Relaxed surfaces of RbTa2FO5 (I-4m2)

Miller indices refer to the conventional cell with roughly a = 7.5 Å, c = 10.3 Å. A slab's termination, or an adsorbate's site, needn't be the most stable one. Unless it was free, the lattice is the bulk crystal's, which may come from another functional.

A (101) slab (8 F, 40 O, 8 Rb and 16 Ta atoms), relaxed in r2SCAN with the first 28 atoms held:
72
Lattice="7.5159 0 0 0 12.7086 0 0 0 28.0213" pbc="T T F"
O 2.396 2.715 11.814
O 5.12 2.715 11.814
O 1.362 9.069 11.814
O 6.154 9.069 11.814
Ta 3.758 4.079 12.043
Ta 0 10.434 12.043
Ta 1.774 0.913 12.181
Ta 5.742 0.913 12.181
Ta 1.984 7.267 12.181
Ta 5.532 7.267 12.181
O 2.364 5.373 12.522
O 5.152 5.373 12.522
O 1.394 11.727 12.522
O 6.122 11.727 12.522
O 0 1.482 12.599
O 3.758 7.836 12.599
O 2.396 1.104 14.011
O 5.12 1.104 14.011
O 1.362 7.458 14.011
O 6.154 7.458 14.011
F 3.758 3.553 14.118
F 0 9.907 14.118
Rb 0 3.975 14.427
Rb 3.758 10.33 14.427
Ta 3.758 1.732 15.243
Ta 0 8.087 15.243
Rb 3.758 6.041 15.943
Rb 0 12.396 15.943
O 3.758 5.787 7.706
O 0 12.141 7.706
F 0.008 2.036 8.809
F 3.749 8.391 8.809
Rb 3.753 2.177 8.881
Rb 0.005 8.532 8.881
Ta 0 0.103 9.323
Ta 3.758 6.458 9.323
O 1.672 0.509 10.228
O 5.843 0.507 10.219
O 3.755 4.665 10.244
O 2.086 6.864 10.228
O 5.431 6.862 10.219
O 0.003 11.02 10.244
Rb 7.508 4.206 10.508
Rb 3.766 10.561 10.508
F 3.759 0.283 11.81
F 7.515 6.637 11.81
O 3.983 0.066 16.222
O 5.24 2.765 16.232
O 7.291 6.421 16.222
O 6.034 9.119 16.232
O 2.439 2.482 16.28
O 1.319 8.836 16.28
F 0.035 2.193 17.702
O 1.372 4.671 17.672
F 3.723 8.547 17.702
O 2.386 11.026 17.672
Ta 5.5 2.818 18.078
Ta 0.048 5.993 18.053
Ta 5.774 9.173 18.078
Ta 3.71 12.347 18.053
Ta 1.913 2.877 18.438
Ta 1.845 9.231 18.438
O 5.196 1.006 18.526
O 6.356 4.503 18.508
O 6.078 7.36 18.526
O 4.918 10.857 18.508
O 2.473 0.928 18.605
O 3.81 3.387 18.577
O 1.285 7.282 18.605
O 7.463 9.741 18.577
O 1.292 3.15 20.025
O 2.466 9.504 20.025

A (213) slab (10 F, 50 O, 10 Rb and 20 Ta atoms), relaxed in r2SCAN with the first 33 atoms held:
90
Lattice="7.3824 0 0 -3.5564 16.3649 0 0 0 27.7526" pbc="T T F"
O -1.742 15.941 12.02
O 4.095 5.795 12.083
O 2.811 15.962 12.112
Rb 0.404 5.083 12.247
O 1.824 10.57 12.383
O -1.006 10.591 12.474
Ta 0.387 11.894 12.545
F 1.954 13.351 12.615
O -0.848 13.38 12.742
Rb 4.095 2.494 12.846
O 0.404 1.827 13.001
O 5.482 7.974 12.951
F 2.681 8.003 13.078
Ta -1.329 15.03 13.646
O 0.539 15.558 13.61
Ta 4.248 6.725 13.78
Ta 2.407 15.068 13.81
O 4.23 14.349 13.89
O 5.64 5.585 14.416
O 2.811 5.606 14.508
O 0.539 11.805 14.479
Rb 4.23 11.093 14.643
O 1.824 0.214 14.779
O 6.377 0.235 14.87
Ta 0.387 1.539 14.941
F 1.954 2.995 15.011
O 6.535 3.024 15.138
Rb 0.539 8.504 15.242
O 1.926 13.983 15.347
O 4.23 7.836 15.397
F -0.876 14.012 15.474
Ta 6.054 4.674 16.042
O 0.539 5.203 16.006
O 5.821 4.06 7.09
O 0.608 11.593 7.573
Rb 0.367 6.804 8.367
O 2.939 5.092 8.643
O 0.555 3.428 8.727
Ta 5.917 3.414 8.691
O 4.109 2.545 8.796
Ta 0.063 11.214 9.182
F -1.504 12.436 9.185
Ta 2.371 3.224 9.341
O -1.065 9.703 9.583
O 1.631 10.015 9.675
Rb -0.4 15.128 9.687
O -3.212 15.897 9.731
O 5.531 4.893 9.772
Ta 3.771 5.828 10.196
F 5.296 7.339 10.219
O 2.622 7.322 10.281
Rb 3.515 13.117 10.275
O 1.873 1.761 10.407
F 6.389 1.978 10.405
O 0.658 12.341 10.654
O 2.695 4.24 10.898
Ta 0.386 0.594 11.166
Ta 2.145 9.076 11.172
O 4.051 9.528 11.217
Ta -1.494 9.036 11.374
O 0.361 8.319 11.482
Ta 0.797 12.744 16.092
Ta 2.406 4.688 16.17
O 4.221 4.042 16.255
O 2.86 9.339 16.701
O -0.879 11.696 16.897
O 0.369 1.359 16.955
O 1.994 11.655 16.962
O 2.683 6.336 17.203
O 5.453 6.352 17.254
Ta 4.039 7.609 17.25
Rb -2.348 15.076 17.406
F -1.62 8.96 17.527
F 6.452 3.925 17.842
O 2.038 3.755 17.866
O 0.663 13.812 17.965
Rb 5.027 1.625 18.192
Ta 2.557 10.14 18.333
Ta -1.127 10.73 18.394
Ta 1.243 2.094 18.473
O 4.403 10.871 18.646
O 0.607 9.83 18.651
O 2.489 0.838 18.84
O 3.316 8.475 18.953
Rb 0.459 5.876 19.099
O 2.153 11.868 19.625
Ta 0.848 13.102 19.635
O 0.094 2.225 19.829
O -0.696 12.053 19.767
F 1.098 14.379 20.98

A (211) slab (8 F, 40 O, 8 Rb and 16 Ta atoms), relaxed in r2SCAN with the first 27 atoms held:
72
Lattice="7.3824 0 0 3.2869 12.2762 0 0 0 29.5539" pbc="T T F"
O 2.272 4.685 12.807
O 5.101 4.77 12.766
Ta 3.674 1.263 13.059
F 5.698 9.929 13.236
O 8.5 10.047 13.18
O 2.281 2.133 14.033
O 5.111 2.217 13.992
O 7.382 3.768 14.059
Rb 3.556 7.927 14.198
O 7.113 12.086 14.338
Ta 5.514 4.07 14.494
Ta 1.868 3.918 14.567
Ta 7.265 10.179 14.673
O 7.248 8.223 14.816
Rb 0.135 0.126 14.997
O 3.691 4.305 15.177
O 5.996 5.807 15.216
F 8.797 5.924 15.16
O 5.828 10.311 16.001
O 8.658 10.395 15.96
Ta 7.23 6.889 16.253
F 5.968 3.279 16.43
O 1.387 3.396 16.374
O 5.838 7.759 17.227
O 8.667 7.843 17.186
O 3.556 9.394 17.252
Rb 3.826 1.276 17.392
O 3.32 11.609 6.926
O 3.429 8.801 8.391
Ta 3.369 10.764 8.446
Rb 4.048 1.404 9.051
O 9.297 11.24 9.506
O 4.877 11.272 9.489
F 2.323 3.875 10.019
O 5.188 4.053 10.113
Ta 3.462 7.955 10.107
O 3.459 6.179 10.438
O 7.085 10.285 10.827
O 9.335 8.619 10.956
O 4.865 8.667 11.012
Ta 3.845 4.346 11.255
Ta 5.285 10.738 11.328
Rb 7.516 2.882 11.359
Ta 8.893 10.497 11.437
O 3.702 2.437 11.579
O 3.4 10.81 11.806
F 5.205 0.191 11.87
O 2.389 0.133 11.978
Rb 7.393 6.63 12.477
O 7.411 5.414 17.563
O 7.358 1.529 17.835
Ta 7.548 3.573 17.809
Ta 9.074 9.625 17.834
Ta 5.374 9.532 17.959
O 7.262 10.065 18.252
F 4.905 11.589 18.427
O 9.728 11.151 18.903
O 5.929 3.615 19.04
O 1.542 3.528 19.111
Rb 3.558 6.468 19.235
Ta 7.4 0.434 19.334
F 9.281 8.616 19.535
O 5.099 8.859 19.593
O 5.911 1.254 20.212
O 1.299 1.133 20.496
Rb 7.182 7.218 20.638
Ta 5.586 3.081 20.78
Ta 1.77 3.201 20.975
O 3.694 2.789 21.176
F 5.326 4.996 21.21
O 1.871 4.918 21.372
O 7.254 3.092 21.675

A (211) slab (12 F, 60 O, 12 Rb and 24 Ta atoms), relaxed in r2SCAN with the first 27 atoms held:
108
Lattice="7.3824 0 0 3.2869 12.2762 0 0 0 35.9415" pbc="T T F"
O 5.828 10.311 16.001
O 8.658 10.395 15.96
Ta 7.23 6.889 16.253
F 5.968 3.279 16.43
O 1.387 3.396 16.374
O 5.838 7.759 17.227
O 8.667 7.843 17.186
O 3.556 9.394 17.252
Rb 3.826 1.276 17.392
O 7.382 5.435 17.531
Ta 9.071 9.696 17.687
Ta 5.424 9.544 17.76
Ta 7.535 3.529 17.867
O 7.517 1.573 18.01
Rb 3.691 5.752 18.19
O 7.248 9.931 18.371
O 9.552 11.433 18.41
F 4.971 11.55 18.354
O 1.545 3.745 19.154
O 6.098 3.661 19.195
Ta 0.117 0.239 19.447
F 9.524 8.905 19.624
O 4.943 9.022 19.568
O 6.107 1.108 20.421
O 1.554 1.193 20.38
O 3.826 2.743 20.446
Rb 7.382 6.902 20.586
O 3.334 11.53 6.936
O 3.481 8.756 8.434
Ta 3.408 10.721 8.472
Rb 4.017 1.099 9.129
O 9.33 11.199 9.518
O 4.926 11.286 9.482
F 2.33 3.743 9.973
O 5.216 3.889 10.041
Ta 3.516 7.905 10.142
O 3.523 6.104 10.421
O 7.134 10.281 10.833
O 4.93 8.638 11.009
O 9.377 8.572 10.965
Ta 3.862 4.219 11.142
Ta 5.333 10.75 11.326
Rb 7.53 2.655 11.38
Ta 8.939 10.461 11.474
O 3.75 2.347 11.635
O 3.445 10.78 11.781
F 5.271 0.139 11.939
O 2.443 0.115 12.013
Rb 7.378 6.676 12.334
O 5.05 4.693 12.695
O 2.309 4.529 12.753
Ta 3.714 1.268 13.199
F 5.72 9.921 13.21
O 8.547 9.958 13.196
O 7.369 3.792 14.045
O 2.282 2.067 14.1
O 5.126 2.184 14.05
O 7.159 11.992 14.282
Ta 5.486 4.134 14.449
Ta 1.881 3.939 14.516
Rb 3.646 7.923 14.773
O 7.249 8.2 14.768
Ta 7.242 10.131 14.756
O 5.985 5.856 15.129
F 8.784 5.941 15.081
O 3.693 4.33 15.171
Rb 7.47 0.373 15.5
O 3.572 11.054 20.663
Ta 5.679 2.895 20.944
Ta 1.94 3.039 20.911
O 3.731 7.215 21.172
Ta 3.719 9.202 21.245
O 7.5 3.283 21.525
O 2.468 4.771 21.571
F 5.225 4.854 21.553
Rb 7.463 11.092 21.619
O 9.657 9.3 22.398
O 5.094 9.408 22.515
Ta 3.634 5.941 22.604
F 2.424 2.279 22.799
O 5.169 2.298 22.751
O 2.246 6.746 23.539
O 5.093 6.803 23.535
O 7.342 8.42 23.726
O 3.825 4.405 23.946
Ta 3.981 2.577 24.155
O 3.759 0.498 24.326
Ta 5.491 8.558 24.309
Ta 9.163 8.431 24.422
O 3.647 8.982 24.75
Rb 3.561 11.935 24.732
F 8.665 10.445 24.963
O 6.073 10.139 25.356
O 5.353 2.543 25.49
O 2.36 2.599 25.474
Rb 7.322 5.274 25.498
Ta 7.098 11.688 25.803
F 5.711 7.5 25.964
O 8.888 7.647 25.992
O 2.363 0.22 26.741
O 5.172 0.118 26.87
Rb 3.643 6.058 27.112
Ta 2.043 2.096 27.203
Ta 5.604 2.227 27.338
O 7.525 1.774 27.526
O 5.751 3.941 27.748
F 1.765 3.976 27.718
O 3.742 2.113 28.068

A (323) slab (12 F, 60 O, 12 Rb and 24 Ta atoms), relaxed in r2SCAN with the first 40 atoms held:
108
Lattice="12.7086 0 0 1.9094 12.7997 0 0 0 26.4672" pbc="T T F"
Rb 4.288 5.903 11.231
O 13.136 10.078 11.4
O 5.549 11.65 11.353
O 13.514 7.3 11.509
O 5.686 2.918 11.791
O 11.903 12.56 11.843
Ta 12.886 5.516 11.95
Ta 13.705 11.838 11.872
O 7.16 8.21 11.998
O 2.891 11.343 11.992
Ta 7.351 12.024 11.972
O 12.041 3.772 12.249
F 12.443 1.011 12.394
O 9.245 12.197 12.451
Rb 8.577 5.185 12.566
Ta 8.629 0.852 12.69
F 4.711 9.359 12.737
O 1.795 5.037 12.842
Rb 10.643 9.213 13.01
O 9.994 2.16 13.133
O 4.873 0.589 13.179
O 7.16 10.61 13.288
O 3.639 3.071 13.622
O 12.041 6.228 13.57
Ta 5.441 2.348 13.651
Ta 6.531 8.826 13.729
O 7.336 1.853 13.771
Ta 11.796 2.534 13.751
O 13.514 11.52 13.778
O 5.686 7.082 14.029
O 0.981 2.707 14.23
F 6.088 4.321 14.173
Rb 2.222 8.495 14.345
Ta 2.275 4.162 14.469
F 11.065 12.669 14.517
O 8.149 8.347 14.621
Rb 4.288 12.523 14.79
O 3.639 5.47 14.912
O 11.227 3.899 14.958
O 11.605 1.12 15.068
O 1.853 12.399 7.08
O 1.084 4.595 7.164
F 6.146 5.304 7.297
O 11.464 6.159 8.099
Ta 13.228 5.658 8.405
O 7.033 3.018 8.538
O 13.693 9.935 8.639
Ta 1.989 11.543 8.586
F 1.605 7.286 8.671
O 8.924 8.472 8.696
Ta 7.29 5.022 8.778
O 9.062 5.508 8.752
O 3.775 11.221 9.228
Ta 10.189 7.192 9.329
O 6.721 6.825 9.423
Rb 10.575 11.109 9.428
O 11.706 8.326 9.69
Rb 10.967 2.61 9.947
O 13.912 12.579 9.951
O 0.758 4.808 10.051
O 5.695 9.264 10.082
Ta 7.441 8.389 10.156
Ta 13.642 8.72 10.229
Ta 6.659 2.332 10.298
O 5.827 0.615 10.421
O 6.922 4.467 10.501
O 2.811 8.954 10.579
F 8.07 10.431 10.596
F 11.146 5.87 10.755
Ta 4.244 10.333 10.848
O 9.155 7.398 10.883
O 8.3 1.8 10.968
Rb 2.311 1.665 11.501
O 5.484 9.694 15.231
O 9.946 6.322 15.394
O 5.163 1.877 15.502
O 1.004 5.194 15.49
Ta 5.359 5.924 15.638
Ta 11.804 5.636 15.66
Ta 12.84 12.267 15.714
O 11.928 10.449 15.802
O 7.25 6.019 15.912
F 12.378 7.601 16.041
F 2.825 3.204 16.163
Ta 8.652 7.294 16.33
O 1.792 11.548 16.579
O 4.802 7.423 16.656
O 9.975 8.556 16.935
O 5.133 4.599 17.029
Ta 5.531 9.186 17.008
O 10.07 0.193 17.073
Rb 9.218 3.419 17.241
Ta 5.072 2.693 17.26
O 7.193 8.517 17.327
Ta 11.625 9.407 17.317
Rb 9.29 12.367 17.264
O 11.699 5.189 17.381
F 6.013 11.012 17.652
O 6.673 2.22 17.902
O 3.808 9.61 17.891
F 8.846 6.314 17.967
O 13.448 9.157 18.114
Ta 2.123 10.442 18.09
Rb 1.596 4.459 18.192
O 3.839 2.074 18.437
O 11.028 10.554 18.49
O 2.288 11.451 19.521
Rb 4.878 12.653 19.653

A (112) slab (6 F, 30 O, 6 Rb and 12 Ta atoms), relaxed in r2SCAN with the first 23 atoms held:
54
Lattice="7.3824 0 0 0 10.6291 0 0 0 26.9346" pbc="T T F"
O 1.656 0 11.607
O 5.38 2.657 11.639
F 6.237 0 11.737
O 2.551 2.657 11.733
Ta 3.943 3.911 12.095
Ta 0.422 9.226 12.134
F 5.51 5.315 12.492
O 1.814 7.972 12.496
O 2.709 5.315 12.622
O 6.367 7.972 12.59
Ta 2.228 6.718 13.875
Rb 4.095 0 13.959
Rb 0.404 2.657 13.959
O 4.095 3.388 13.959
O 0.404 6 13.959
Ta 5.963 6.718 14.043
O 4.095 7.241 13.959
O 0.404 9.944 13.959
O 5.482 5.315 15.296
O 1.824 7.972 15.327
F 2.681 5.315 15.426
O 6.377 7.972 15.421
Ta 0.387 9.226 15.784
F 3.759 4.981 7.104
O 0.701 8.594 7.265
Rb 3.342 8.956 7.546
O 5.637 7.73 8.486
Ta 3.928 3.891 8.624
Ta 6.965 8.919 8.613
O 5.407 2.785 8.737
O 6.17 0.063 8.84
F 1.701 0.151 8.848
O 2.507 2.812 8.843
Ta 5.827 1.436 10.123
O 3.959 0.862 10.229
O 3.999 4.786 10.21
O 0.266 1.996 10.295
O 0.394 8.56 10.313
Ta 2.099 1.325 10.354
Rb 0.199 5.663 10.647
O 6.424 0.335 15.549
Ta 4.353 3.943 16.006
O 2.809 2.577 16.315
F 2.052 10.318 16.449
O 5.697 2.675 16.64
Rb 4.18 7.61 17.141
Ta 6.217 0.88 17.261
O 3.999 4.818 17.527
O 7.042 9.612 17.519
O 4.379 0.486 17.8
Ta 2.586 1.429 17.751
Rb 1.128 4.549 17.823
O 0.578 1.471 17.865
O 2.778 2.449 19.148

A (100) slab (6 F, 30 O, 6 Rb and 12 Ta atoms), relaxed in r2SCAN with the first 23 atoms held:
54
Lattice="7.5159 0 0 0 10.2479 0 0 0 27.2062" pbc="T T F"
O 1.394 2.562 11.74
O 6.122 2.562 11.74
O 2.396 5.124 11.708
O 5.12 5.124 11.708
Ta 0 1.236 12.119
Ta 3.758 6.36 12.33
O 1.362 0 12.742
O 6.154 0 12.742
O 2.364 7.686 12.709
O 5.152 7.686 12.709
F 0 2.038 14.104
Rb 3.758 2.562 14.104
Rb 0 5.124 14.104
O 3.758 5.654 14.104
F 0 8.21 14.104
Ta 1.984 9.012 14.104
Ta 5.532 9.012 14.104
O 3.758 9.718 14.104
O 1.362 0 15.466
O 6.154 0 15.466
O 2.364 7.686 15.498
O 5.152 7.686 15.498
Ta 3.758 6.36 15.877
O 3.758 7.075 7.155
O 0 0.366 7.347
Ta 3.758 6.213 8.647
Ta 0 1.442 8.707
O 2.258 5.151 8.909
O 5.257 5.151 8.909
O 1.55 2.511 8.962
O 5.966 2.511 8.962
F 3.758 7.416 10.221
O 0 0.428 10.319
F 3.758 3.164 10.393
Ta 1.768 3.872 10.376
Ta 5.748 3.872 10.376
O 0 4.552 10.396
Rb 3.758 0.245 10.999
Rb 0 7.73 11.041
O 2.416 4.962 16.227
O 5.099 4.961 16.227
Ta 0 0.554 16.806
O 0 4.131 16.927
F 3.758 2.955 17.39
O 1.389 1.795 17.454
O 6.127 1.794 17.454
Ta 1.77 3.691 17.526
Ta 5.746 3.691 17.526
Rb 3.757 9.993 17.517
F 3.758 6.984 17.726
O 0 9.466 17.953
Rb 0 6.703 18.906
O 1.775 4.395 19.123
O 5.74 4.395 19.123

A (103) slab (16 F, 80 O, 16 Rb and 32 Ta atoms), relaxed in r2SCAN with the first 56 atoms held:
144
Lattice="12.9414 0 0 -4.365 14.3842 0 0 0 28.3394" pbc="T T F"
Rb 2.029 0.616 12.051
Rb -0.154 7.808 12.051
Ta 2.972 4.829 12.442
F 5.018 5.45 12.352
Ta 0.789 12.021 12.442
F 2.836 12.642 12.352
Ta 10.692 1.171 12.481
O 1.147 4.275 12.534
Ta 9.54 4.969 12.481
Ta 8.51 8.363 12.481
O -1.035 11.467 12.534
Ta 7.357 12.161 12.481
Rb 6.317 1.917 12.829
Rb 4.134 9.109 12.829
O 12.187 2.275 13.043
O 11.396 4.882 13.043
O 10.005 9.467 13.043
O 9.214 12.074 13.043
O 9.304 6.751 13.123
O 7.121 13.943 13.123
O 3.572 3.554 13.807
O 2.762 6.222 13.807
O 1.389 10.746 13.807
O 0.579 13.414 13.807
Ta -0.118 3.891 13.91
Ta -2.301 11.083 13.91
O 9.814 1.555 14.17
O 9.023 4.162 14.17
O 7.632 8.747 14.17
O 6.84 11.354 14.17
F 3.251 0.986 14.861
F 1.068 8.179 14.861
O 1.142 2.817 14.961
O 0.332 5.485 14.961
O -1.04 10.009 14.961
O -1.85 12.677 14.961
Rb 6.24 5.821 15.161
Rb 4.058 13.013 15.161
F 11.412 3.463 15.461
F 9.229 10.655 15.461
O 7.541 2.288 15.644
Ta 9.366 2.842 15.552
Ta 2.992 2.982 15.591
Ta 1.962 6.376 15.591
O 5.359 9.481 15.644
Ta 7.183 10.034 15.552
Ta 0.809 10.174 15.591
Ta -0.221 13.568 15.591
Rb 10.528 7.122 15.938
Rb 8.346 14.314 15.938
O 5.64 0.288 16.152
O 4.849 2.895 16.152
O 2.756 4.764 16.233
O 3.457 7.48 16.152
O 2.666 10.087 16.152
O 0.574 11.956 16.233
Rb -2.227 14.361 7.113
F 10.641 7.125 7.972
O 1.879 9.847 7.975
O 8.241 12.918 7.976
O 0.353 14.347 7.991
O 11.759 1.24 8.108
O 2.069 6.987 8.215
O 3.26 2.463 8.304
F 3.605 4.99 8.941
Rb 6.779 10.785 8.91
Rb 9.234 1.941 8.974
F 1.374 12.183 9.017
O 7.883 6.295 9.181
Ta 7.717 14.171 9.157
Rb 0.473 3.169 9.309
O 5.764 13.557 9.424
Ta 9.62 6.832 9.506
Ta 3.18 6.975 9.546
Ta 2.324 10.43 9.548
Ta 1.157 14.148 9.546
F 1 0.426 9.632
Ta 4.306 3.133 9.557
O 5.951 4.271 9.711
O 5.175 6.946 9.665
O 3.898 11.481 9.686
O 3.046 14.153 9.679
O 5.267 1.608 10.186
O 3.053 8.746 10.265
Ta 6.49 5.895 10.509
O 10.33 5.561 10.595
O 9.49 8.265 10.604
Ta 4.478 13.127 10.65
O 11.472 1.12 10.801
O 7.895 12.738 10.794
O 3.287 3.411 11.104
O 2.457 6.121 11.081
O 1.148 10.646 11.106
O 0.33 13.39 11.108
O 7.809 4.911 11.659
O 7.028 7.436 11.667
O 9.039 0.292 11.822
F 9.751 3.044 11.783
F 7.626 10.091 11.768
O 5.482 11.973 11.841
O 7.75 8.42 16.736
Ta 6.257 1.829 17.045
O 9.997 1.795 17.002
O 9.202 4.465 17.048
Ta 4.025 9.118 17.02
O 7.151 11.217 16.989
O 2.44 2.256 17.259
O 1.142 6.631 17.309
O -1.079 13.964 17.346
O 0.286 9.325 17.372
Rb -0.219 3.61 17.838
Rb -2.161 11.247 17.83
O 7.644 0.89 17.991
O 5.406 7.94 18.081
O 4.688 10.631 18.136
F 5.531 13.385 18.096
O 0.642 0.826 18.169
O 6.827 3.542 18.219
O -1.185 6.535 18.229
Ta 7.216 8.133 18.444
F 4.82 1.388 18.508
F 2.622 8.74 18.468
Ta 2.667 1.034 18.699
Ta 8.462 4.296 18.714
Ta 0.522 7.779 18.667
O 9.262 8.036 18.835
F 7.291 6.155 18.941
Ta 6.279 11.467 18.872
Ta 9.371 0.887 18.964
O 8.065 12.575 19.016
Rb 3.406 5.049 19.127
O 9.207 2.79 19.437
O 7.105 9.733 19.361
Ta 10.61 7.041 19.559
Ta 8.529 14.253 19.578
O 11.297 0.848 19.738
O 2.783 2.361 19.872
O 9.615 5.462 19.962
O 1.442 7.022 19.971
O -1.014 8.248 20.104
Rb 2.982 12.197 20.21
O -2.618 14.209 20.17
O 8.622 0.18 20.375
O 5.692 11.914 20.472
